Relaxed structures: Si/Si0.4375Ge0.5625 on Ge(001)

Each layer is strained to the substrate's lattice, and an alloy is one quasirandom cell.

A superlattice of the two layers (Ge27Si69), relaxed in r2SCAN:
96
Lattice="7.9903 0 0 0 7.9903 0 0 0 32.205" pbc="T T T"
Si 3.995 0.017 0.678
Si 4.001 3.98 0.658
Si 7.986 4.002 0.651
Si 0 7.985 0.66
Si 1.995 -0.001 1.98
Si 5.996 -0.001 1.98
Si 1.997 3.996 1.966
Si 5.994 3.997 1.975
Si 1.994 2 3.289
Si 5.996 1.999 3.292
Si 1.999 5.99 3.289
Si 5.992 5.992 3.293
Si 0.001 1.999 4.609
Si 3.995 1.999 4.602
Si 0.001 5.991 4.605
Si 3.995 5.992 4.606
Si 3.995 0.001 5.919
Si 0 3.996 5.922
Si 3.995 3.994 5.92
Si 0.001 7.989 5.921
Si 1.998 0 7.236
Si 5.992 0 7.236
Si 1.998 3.995 7.235
Si 5.992 3.995 7.235
Si 1.998 1.998 8.549
Si 5.992 1.999 8.55
Si 1.998 5.992 8.551
Si 5.992 5.991 8.552
Si 0.001 1.998 9.863
Si 3.994 2 9.865
Si 0.001 5.992 9.866
Si 3.994 5.99 9.867
Si 0 0.001 11.177
Si 3.995 0.001 11.175
Si 0.002 3.993 11.181
Si 3.993 3.994 11.189
Si 1.999 0.001 12.49
Si 5.99 0.001 12.489
Si 1.993 3.993 12.507
Si 5.997 3.993 12.497
Si 1.996 1.988 13.82
Si 5.993 1.993 13.812
Si 1.994 6.002 13.811
Si 5.995 5.996 13.803
Si 3.998 1.994 15.124
Si 7.986 1.966 15.131
Si 3.998 5.995 15.107
Si 7.986 6.022 15.125
Ge -0.001 3.996 16.454
Ge 3.995 4.003 16.474
Ge 4.021 7.982 16.48
Si 7.966 7.987 16.474
Si 6.023 7.969 17.84
Ge 1.986 4.016 17.884
Ge 6.004 4.017 17.882
Ge 1.967 7.968 17.851
Ge 6.003 1.955 19.241
Si 1.966 6.003 19.239
Si 6.027 6.034 19.207
Ge 1.99 1.987 19.275
Ge 4.004 6.008 20.546
Si 4.005 1.984 20.602
Si 7.982 1.964 20.627
Si 7.983 6.029 20.565
Ge 7.958 4.012 21.919
Si 7.989 7.976 21.949
Ge 3.995 0.017 21.981
Ge 4.027 3.98 21.95
Ge 1.984 4.018 23.329
Si 6.007 4.017 23.326
Si 1.963 7.968 23.302
Si 6.027 7.967 23.3
Si 6.003 6.001 24.629
Ge 1.957 1.957 24.693
Ge 6.033 1.988 24.66
Si 1.987 6.032 24.659
Ge 4.003 6.01 25.988
Ge 7.981 6.028 26.022
Ge 4.005 1.982 26.054
Si 7.98 1.962 26.082
Si 7.958 0.013 27.43
Ge -0.001 3.98 27.399
Ge 3.995 4.015 27.417
Ge 4.029 7.971 27.46
Ge 1.989 4.021 28.824
Ge 6.001 4.021 28.823
Ge 1.961 7.965 28.802
Si 6.029 7.966 28.814
Ge 1.994 1.992 30.214
Ge 5.998 1.968 30.194
Si 1.962 5.999 30.19
Si 6.03 6.022 30.171
Ge 3.999 6.005 31.509
Si 7.987 5.997 31.529
Si 4.001 1.989 31.56
Si 7.987 1.995 31.568
